Relaxed structures: amorphous La29Pb25Te46 oxide

A learned potential made each cell by melting and quenching, and DFT then relaxed it at 0 K.

A cell of the glass, with its volume free (La12O64Pb10Te18), relaxed in r2SCAN+rVV10:
104
Lattice="12.5925 0 0 0 12.5925 0 0 0 12.5925" pbc="T T T"
O 8.587 1.896 0.019
O 10.164 10.791 0.099
Te 11.544 2.598 0.168
O 7.377 12.087 0.205
O 0.826 2.62 0.272
O 7.754 5.081 0.266
Te 10.84 6.289 0.471
La 5.295 10.827 0.658
O 12.213 7.484 0.882
O 3.03 11.245 0.875
O 2.851 5.025 0.987
Te 2.456 6.923 1.306
O 0.468 11.345 1.257
Te 7.232 1.009 1.354
O 11.862 4.766 1.356
O 5.367 4 1.533
O 4.227 7.292 1.74
Te 6.987 5.072 1.95
O 6.339 8.937 1.866
O 11.292 2.168 2.005
La 10.87 12.103 2.115
O 1.704 9.026 2.154
Pb 1.226 3.878 2.347
Te 1.978 10.859 2.372
O 5.933 12.388 2.398
O 8.644 0.496 2.508
O 8.022 3.776 2.74
O 1.71 6.353 2.924
O 10.75 9.733 3.235
O 4.283 10.152 3.154
La 10.495 4.099 3.416
Pb 9.113 8.193 3.416
Te 5.291 8.544 3.367
La 12.469 7.966 3.531
O 10.593 6.487 3.6
O 11.885 12.25 4.087
O 12.532 4.46 4.537
O 6.539 9.475 4.538
Pb 8.394 1.669 4.624
La 5.857 11.733 4.629
O 10.48 2.207 4.857
O 6.957 6.477 4.959
Pb 12.438 1.37 5.328
O 0.407 9.415 5.294
O 8.986 4.522 5.444
O 8.633 11.998 5.498
O 9.661 8.281 5.614
La 11.025 10.646 5.604
O 0.365 6.825 5.698
O 3.87 12.327 5.696
Te 1.198 5.133 5.926
Te 7.316 5.05 6.085
O 6.644 0.838 6.373
La 10.583 6.21 6.415
La 7.493 8.524 6.616
O 11.623 0.054 6.974
O 6.613 10.805 7.059
O 12.534 4.585 7.213
La 1.356 8.669 7.218
Te 7.839 12.247 7.245
O 8.049 6.12 7.448
Te 3.209 12.323 7.415
O 2.097 6.248 7.543
O 5.323 8.038 7.479
O 9.308 10.42 7.496
O 3.083 10.478 7.666
O 12.394 10.313 7.909
Pb 4.269 6.298 8.369
O 11.068 6.931 8.489
Te 10.854 2.765 8.628
O 10.059 4.46 8.61
O 4.722 12.469 8.56
Te 12.421 12.006 8.728
O 8.525 8.345 8.83
Pb 5.171 9.718 8.979
O 3.327 8.207 9.229
Te 9.811 9.712 9.163
O 10.67 11.863 9.418
La 0.169 5.59 9.457
O 12.298 3.161 9.739
O 0.646 8.139 9.656
La 9.162 6.367 9.842
O 9.718 2.058 9.949
O 6.942 1.108 10.008
Te 5.098 1.199 10.225
O 8.496 10.522 10.298
O 6.806 6.975 10.536
O 0.504 11.224 10.517
Te 2.178 8.092 10.726
O 2.163 6.232 10.816
Pb 7.859 3.285 11.058
La 9.277 0.07 11.189
O 11.198 5.6 11.343
O 4.75 12.446 11.439
O 5.636 2.755 11.695
O 4.832 5.478 11.651
O 9.931 7.879 11.73
O 4.834 8.598 11.7
Pb 1.323 0.141 12.014
Pb 12.01 9.608 12.021
Te 5.917 7.139 12.143
O 11.5 0.703 12.322
Pb 8.483 9.411 12.405
Te 4.241 3.91 12.553

A cell of the glass, with its volume free (La10O61Pb10Te18), relaxed in r2SCAN+rVV10:
99
Lattice="12.1422 0 0 0 12.1422 0 0 0 12.1422" pbc="T T T"
Te 5.358 6.786 0.127
O 8.352 3.407 0.202
O 11.345 3.244 0.285
O 8.349 10.062 0.296
O 5.48 8.56 0.908
O 10.195 0.224 1.066
O 6.599 5.761 1.123
La 8.425 7.703 1.104
Te 6.817 3.066 1.154
Pb 1.82 8.778 1.162
Pb 5.004 0.119 1.361
O 11.41 8.899 1.401
O 7.242 1.24 1.514
O 4.139 6.404 1.793
Te 2.468 5.084 2.027
O 0.937 12.063 1.982
O 3.252 10.678 2.084
La 11.68 1.884 2.182
O 6.242 10.607 2.493
La 8.484 11.59 2.555
O 1.138 3.696 2.778
O 9.216 9.215 2.834
O 7.165 3.625 2.889
Te 5.312 9.014 2.914
O 9.061 6.281 3.029
O 1.705 6.447 3.03
O 6.731 7.752 3.048
O 10.149 3.597 3.089
Te 11.201 9.497 3.193
O 3.147 1.129 3.284
O 3.667 4.253 3.255
O 1.086 9.305 3.298
Te 2.161 11.655 3.366
Te 10.602 5.356 3.605
La 5.689 5.492 3.686
O 10.038 0.893 3.967
O 0.504 1.167 4.424
O 11.097 7.988 4.358
O 7.051 0.653 4.575
Pb 2.146 3.001 4.623
La 8.607 2.838 4.83
O 4.306 7.307 4.779
La 8.377 7.961 4.863
La 1.879 7.822 4.99
O 6.124 9.285 5.033
O 8.678 10.53 5.023
O 6.434 3.69 5.301
O 9.845 5.101 5.318
Te 11.169 0.71 5.502
Pb 5.007 1.692 5.512
O 6.853 6.22 5.812
O 1.596 5.52 5.939
O 3.496 9.549 5.931
Te 7.494 11.535 6.036
O 10.909 2.472 6.083
O 4.348 4.803 6.141
Te 4.916 8.323 6.258
O 8.775 0.763 6.526
Te 11.314 7.047 6.727
O 1.465 11.579 6.787
O 9.648 7.928 6.944
Te 6.382 4.554 7.01
O 0.436 8.374 7.008
O 4.247 0.109 7.322
O 8.213 3.723 7.266
Te 2.909 5.327 7.28
O 3.307 7.171 7.32
O 5.628 2.644 7.527
Te 2.874 11.012 7.81
O 8.295 10.6 7.907
La 10.536 3.992 8.059
Te 10.102 10.059 8.113
Pb 7.92 1.51 8.495
O 11.262 6.342 8.516
Pb 0.193 0.926 8.784
O 10.003 2.014 9.001
O 0.538 3.562 9.08
O 2.473 0.086 9.325
Pb 4.538 1.492 9.308
O 10.854 11.328 9.302
O 3.281 3.317 9.596
Pb 8.632 6.926 9.678
O 9.772 9.014 9.66
O 2.102 5.806 9.833
Pb 0.437 7.35 10.146
Te 1.748 4.045 10.436
O 9.972 4.453 10.42
O 8.366 12.088 10.677
Te 7.315 10.548 10.904
O 12.096 0.71 11.087
La 9.834 1.812 11.313
O 6.969 7.458 11.257
O 9.898 6.967 11.496
O 0.153 5.654 11.61
O 5.771 11.362 11.557
Pb 1.982 0.048 11.749
O 1.081 10.215 11.696
La 10.942 10.653 11.682
Te 10.571 5.056 12.108

A cell of the glass, with its volume free (La12O63Pb9Te18), relaxed in r2SCAN+rVV10:
102
Lattice="12.204 0 0 0 12.204 0 0 0 12.204" pbc="T T T"
O 7.693 8.689 0.078
O 7.899 3.296 0.158
Pb 6.789 5.211 0.222
O 0.031 3.4 0.294
Te 9.642 7.712 0.298
O 11.264 6.42 0.376
La 9.997 4.332 0.588
O 3.64 5.494 0.556
Te 3.002 11.89 0.557
O 4.107 10.321 0.732
O 8.605 0.311 0.957
Te 0.213 1.652 0.992
La 1.327 5.414 1.284
O 8.62 6.31 1.328
La 0.384 9.082 1.375
O 10.166 8.517 1.912
O 9.858 2.445 2.031
O 2.018 2.917 2.128
Te 7.859 1.251 2.373
Pb 4.732 8.706 2.534
O 0.42 11.295 2.657
O 0.593 7.166 2.767
O 6.255 5.883 2.884
O 6.9 11.852 2.913
O 11.417 4.323 3.017
O 2.389 9.457 2.966
O 7.159 8.703 3.061
O 2.507 5.235 3.46
Te 7.664 6.954 3.484
Pb 10.869 6.553 3.703
Pb 8.816 10.38 3.715
Te 10.465 2.769 3.792
O 9.013 1.015 3.92
Te 2.312 3.407 3.907
Te 1.75 10.972 3.922
O 4.13 3.13 4.148
O 4.748 10.392 4.151
O 9.046 3.793 4.45
O 4.264 7.546 4.552
La 1.943 7.543 4.662
Te 5.785 11.806 4.86
La 4.956 5.265 5.022
O 0.855 9.867 5.115
O 6.914 7.094 5.297
O 9.753 8.775 5.433
O 7.239 10.708 5.351
O 11.964 7.132 5.847
O 2.507 5.624 6.037
Pb 8.048 2.627 6.329
La 5.435 8.836 6.29
O 6.86 4.493 6.46
Pb 8.669 6.126 6.481
O 5.008 11.354 6.588
Te 11.145 8.643 6.681
Te 11.943 3.92 6.841
O 2.729 8.174 7.092
O 10.183 3.262 7.18
O 4.123 3.787 7.186
O 0.666 2.377 7.314
O 4.806 6.508 7.304
Te 2.949 6.389 7.69
Te 9.974 0.027 7.785
Te 3.437 2.159 7.758
O 10.157 7.712 7.989
O 6.874 9.399 8.007
Te 2.078 10.462 8.099
O 8.236 0.401 8.328
O 0.009 4.699 8.511
O 7.731 6.387 8.467
O 10.23 10.518 8.517
Pb 6.056 4.812 8.565
O 5.009 1.58 8.672
La 6.015 11.492 8.827
O 3.774 10.313 8.897
O 1.326 11.969 8.954
O 8.029 3.434 9.132
O 10.752 0.873 9.275
O 2.709 2.773 9.366
Te 9.356 4.754 9.382
La 8.344 8.596 9.361
O 1.303 9.344 9.44
La 0.413 2.684 9.931
O 3.796 6.884 10.232
O 10.345 3.529 10.514
Pb 0.241 7.236 10.495
La 11.864 11.109 10.504
O 5.91 9.794 10.66
O 6.597 0.593 10.814
O 8.45 10.819 10.754
La 8.719 1.405 10.922
O 1.601 5.008 10.943
Te 3.482 5.155 10.94
O 8.707 5.661 10.926
Pb 4.945 1.987 10.983
La 3.453 9.096 11.006
O 3.843 0.053 11.136
O 11.3 9.142 11.537
O 11.271 0.943 11.828
O 1.648 1.318 12.006
Te 7.064 10.487 12.008
O 1.626 10.758 12.075
O 1.699 7.751 12.161

A cell of the glass, with its volume free (La12O64Pb10Te18), relaxed in r2SCAN+rVV10:
104
Lattice="12.2012 0 0 0 12.2012 0 0 0 12.2012" pbc="T T T"
O 5.259 4.273 0.044
La 7.276 6.31 0.015
O 2.109 9.363 0.028
O 10.207 10.219 0.153
Pb 2.83 3.844 0.422
O 5.451 7.998 0.511
O 10.051 7.06 0.63
Te 2.048 11.898 0.622
La 3.24 7.419 0.783
O 8.503 4.453 0.921
La 12.116 9.112 1.089
O 9.899 2.077 1.164
O 7.86 11.355 1.229
Te 8.813 9.719 1.318
O 2.021 1.395 1.496
O 6.797 2.154 1.478
O 0.792 7.061 1.48
La 5.556 10.328 1.477
O 3.644 11.551 1.531
O 0.191 4.512 1.566
Pb 11.952 2.245 2.363
Te 6.464 3.743 2.403
O 2.764 5.578 2.409
O 7.997 6.912 2.404
Te 9.823 6.498 2.452
O 3.761 8.932 2.782
O 1.135 10.236 2.821
La 8.266 0.935 2.881
Te 0.957 5.665 2.885
O 10.05 10.889 2.884
O 10.601 8.167 3.047
O 5.971 12.007 3.32
La 3.885 1.006 3.378
O 5 3.077 3.424
O 7.799 3.261 3.657
O 1.054 3.808 3.844
Te 2.408 9.476 3.97
O 10.227 1.697 4.184
Te 10.233 9.91 4.488
O 3.161 11.077 4.55
O 8.508 9.271 4.732
Pb 7.122 7.332 4.801
O 9.169 6.21 4.873
O 1.62 1.542 5.031
Te 8.815 4.436 5.535
O 9.637 11.571 5.471
O 4.374 1.071 5.676
Te 1.456 3.335 5.658
Te 3.309 6.298 5.66
Te 10.839 0.932 5.786
O 7.014 4.972 5.753
Pb 6.026 11.818 5.761
Pb 5.127 3.369 6.054
O 11.86 3.195 6.188
O 7.09 2.012 6.333
O 1.514 5.839 6.315
La 2.379 12.152 6.704
O 2.032 9.797 7.046
O 9.743 1.699 7.071
O 7.039 8.219 7.085
O 4.194 5.779 7.261
O 9.214 4.707 7.413
O 4.445 10.902 7.401
Pb 0.185 7.348 7.494
Te 8.218 9.636 7.485
Te 3.628 9.078 7.751
O 9.696 8.565 7.881
O 0.183 0.156 8.113
Te 7.629 2.047 8.123
O 1.468 3.252 8.255
Pb 7.14 5.922 8.448
O 6.999 0.324 8.537
O 3.116 1.148 8.542
O 5.933 3.039 8.503
La 11.094 3.66 8.585
O 2.201 7.747 8.703
O 12.168 5.724 9.032
La 2.647 5.393 9.159
O 7.658 9.848 9.316
O 10.136 11.009 9.452
O 3.684 9.759 9.563
La 4.737 12.132 9.671
Te 11.536 0.005 9.786
O 10.578 1.604 9.821
Te 1.889 2.158 9.752
O 5.021 5.268 9.783
Pb 1.362 9.5 10.103
O 8.14 6.937 10.24
O 3.533 3.174 10.281
La 9.735 8.576 10.328
Te 5.588 3.598 10.477
O 7.368 4.249 10.507
Pb 5.844 8.751 10.454
O 5.873 1.795 10.841
O 1.06 3.645 10.808
Pb 7.984 11.771 10.763
O 11.933 8.096 11.033
O 10.32 4.106 11.073
O 2.853 0.155 11.213
O 5.801 10.833 11.351
La 12.087 5.733 11.547
O 2.374 5.929 11.456
Te 9.014 3.05 11.953
O 7.9 9.03 11.977

A cell of the glass, with its volume free (La10O61Pb10Te18), relaxed in r2SCAN+rVV10:
99
Lattice="12.269 0 0 0 12.269 0 0 0 12.269" pbc="T T T"
O 10.522 1.279 0.04
O 11.289 6.666 0.034
O 10.94 10.227 0.062
Pb 0.476 11.928 0.193
O 8.785 8.525 0.429
La 1.125 5.193 0.47
Pb 5.69 4.172 0.71
O 5.367 9.273 0.841
Te 9.378 10.214 1.049
O 1.283 2.566 1.162
La 9.405 5.478 1.237
O 6.963 6.121 1.287
O 7.099 2.048 1.416
O 3.26 4.375 1.466
O 2.827 9.488 1.586
O 11.527 4.653 1.914
O 1.406 6.914 1.895
Te 1.13 8.848 2.207
Te 2.702 2.835 2.46
Te 4.852 9.411 2.64
O 9.157 3.438 2.749
Pb 11.557 2.539 2.885
O 11.072 7.928 3.018
O 0.59 11.019 2.953
Te 7.6 2.521 3.153
O 6.481 4.024 3.247
O 4.336 7.693 3.209
O 6.661 8.985 3.286
O 1.434 3.843 3.449
O 8.974 6.392 3.522
La 6.448 6.534 3.639
La 0.116 5.935 3.777
O 1.533 1.239 3.944
O 1.521 8.473 4.015
Te 1.707 11.67 4.317
Te 9.797 7.844 4.378
Pb 5.223 0.354 4.529
O 3.812 3.333 4.53
O 11.264 3.844 4.91
O 7.203 12.017 5.154
O 4.828 5.869 5.304
La 3.127 7.407 5.492
Pb 7.364 9.824 5.473
O 10.907 6.925 5.601
Te 5.152 3.915 5.75
O 1.376 5.759 5.671
Pb 1.78 3.419 5.776
Te 9.609 4.093 5.816
O 7.652 7.014 5.781
O 0.668 11.613 5.86
O 5.157 8.954 6.005
O 5.613 1.876 6.065
O 9.11 2.348 6.265
O 4.699 11.538 6.551
O 2.703 9.467 6.917
O 3.854 3.899 7.131
La 7.424 0.887 7.282
O 10.443 4.579 7.432
Te 6.921 6.755 7.502
Te 4.459 9.918 7.521
O 7.194 4.895 7.63
La 12.223 6.33 7.641
Te 3.673 0.915 7.795
O 7.207 10.6 7.842
O 2.605 6.57 7.946
Pb 1.056 10.666 8.013
O 1.128 4.301 8.434
Pb 0.176 2.087 8.52
O 8.39 7.184 8.551
O 5.303 1.091 8.687
O 3.218 11.506 8.691
Te 2.776 5.087 9.04
O 0.582 8.386 8.966
O 2.602 1.86 9.053
O 7.564 2.598 9.239
La 8.92 4.712 9.453
O 8.315 0.001 9.555
O 10.955 6.176 9.645
O 10.571 2.782 9.724
Te 5.829 3.24 9.673
Te 7.756 10.48 9.652
O 3.256 8.552 10.286
O 6.059 10.647 10.378
O 6.541 4.747 10.627
O 1.867 5.84 10.553
Te 1.442 8.414 10.665
O 0.459 1.686 10.756
Te 10.361 7.477 10.894
O 1.382 10.313 10.884
O 8.835 6.405 11.238
Pb 2.758 2.146 11.343
O 5.765 2.208 11.252
La 3.956 10.57 11.432
Te 11.187 2.844 11.519
La 8.128 1.356 11.561
O 9.32 3.626 11.821
Pb 6.76 7.591 11.895
O 2.933 0.163 12.079
O 8.305 11.32 12.249

A cell of the glass, with its volume free (La12O64Pb10Te18), relaxed in r2SCAN+rVV10:
104
Lattice="12.5224 0 0 0 12.5224 0 0 0 12.5224" pbc="T T T"
O 3.029 12.446 0.002
La 5.205 11.588 0.092
Pb 1.508 1.553 0.216
Te 6.467 2.6 0.309
O 6.237 7.778 0.303
O 4.187 5.915 0.633
O 0.341 12.439 1.065
La 1.769 10.536 1.277
O 7.42 10.636 1.431
O 9.377 8.083 1.486
O 10.512 3.468 1.758
O 6.021 4.035 1.765
Te 4.151 4.466 1.838
O 5.936 0.292 1.968
O 4.089 10.435 1.979
Te 12.423 4.408 2.148
Pb 10.169 10.048 2.063
La 4.963 7.9 2.195
O 12.512 9.292 2.271
O 9.915 0.828 2.436
O 2.384 8.039 2.465
Te 8.815 6.457 2.599
Te 0.601 7.477 2.568
O 1.579 5.319 2.746
Te 9.259 2.574 2.846
O 0.424 2.764 2.931
Te 7.279 11.795 2.922
O 7.155 7.246 3.084
La 12.11 0.433 3.185
O 4.443 5.654 3.274
O 1.896 11.665 3.364
Te 3.976 11.573 3.554
O 11.645 5.156 3.683
O 8.651 4.806 3.808
O 5.975 10.787 3.908
O 8.824 10.319 3.981
O 9.628 7.367 4.064
O 11.393 10.886 4.323
Pb 2.556 1.96 4.386
O 10.131 2.496 4.533
O 0.558 7.614 4.455
O 3.464 10.07 4.56
La 2.815 6.119 4.925
O 4.956 7.716 4.945
Pb 7.677 8.428 5.05
O 0.512 1.227 5.335
La 12.211 3.495 5.373
La 1.055 10.036 5.449
O 2.143 3.818 5.514
O 3.931 0.447 5.565
Te 10.002 11.004 5.619
Pb 8.563 4.179 5.892
La 11.093 7.04 5.934
Te 4.475 9.078 6.143
O 2.693 8.393 6.164
O 9.872 9.253 6.3
O 10.594 4.68 6.626
O 8.373 6.538 6.684
O 11.545 11.264 6.882
O 0.366 5.708 6.995
O 2.304 11.295 6.99
O 3.321 5.769 7.117
O 0.185 8.568 7.142
O 4.878 2.734 7.4
Te 3.707 12.479 7.373
La 0.179 0.62 7.827
O 2.501 1.33 7.818
O 0.163 3.111 7.817
La 2.662 3.792 7.839
O 4.499 8.254 7.976
Te 6.057 3.994 8.095
La 2.074 7.376 8.282
O 6.364 10.251 8.284
Te 12.029 4.812 8.468
O 10.457 6.97 8.451
Te 8.569 7.18 8.463
Pb 11.43 9.583 8.643
O 7.256 2.775 8.876
O 0.571 11.194 9.185
O 10.799 1.078 9.266
O 1.167 5.187 9.378
O 7.962 5.69 9.436
Te 5.308 9.351 9.539
Pb 7.271 12.153 9.477
O 4.925 4.28 9.6
O 3.397 11.748 9.748
O 6.427 7.899 9.959
Pb 8.92 3.481 10.223
O 9.326 11.351 10.205
O 1.269 8.437 10.378
Pb 4.164 1.966 10.472
O 3.567 6.933 10.467
O 1.18 0.817 10.593
Te 1.757 11.524 10.624
Te 10.335 0.261 10.881
O 6.431 10.553 10.94
La 5.726 6.031 11.23
O 8.868 1.36 11.273
O 5.963 1.092 11.425
O 7.168 3.943 11.689
Te 2.276 7.538 11.683
Pb 7.957 8.948 12.136
O 4.628 3.058 12.442
O 3.19 9.029 12.36
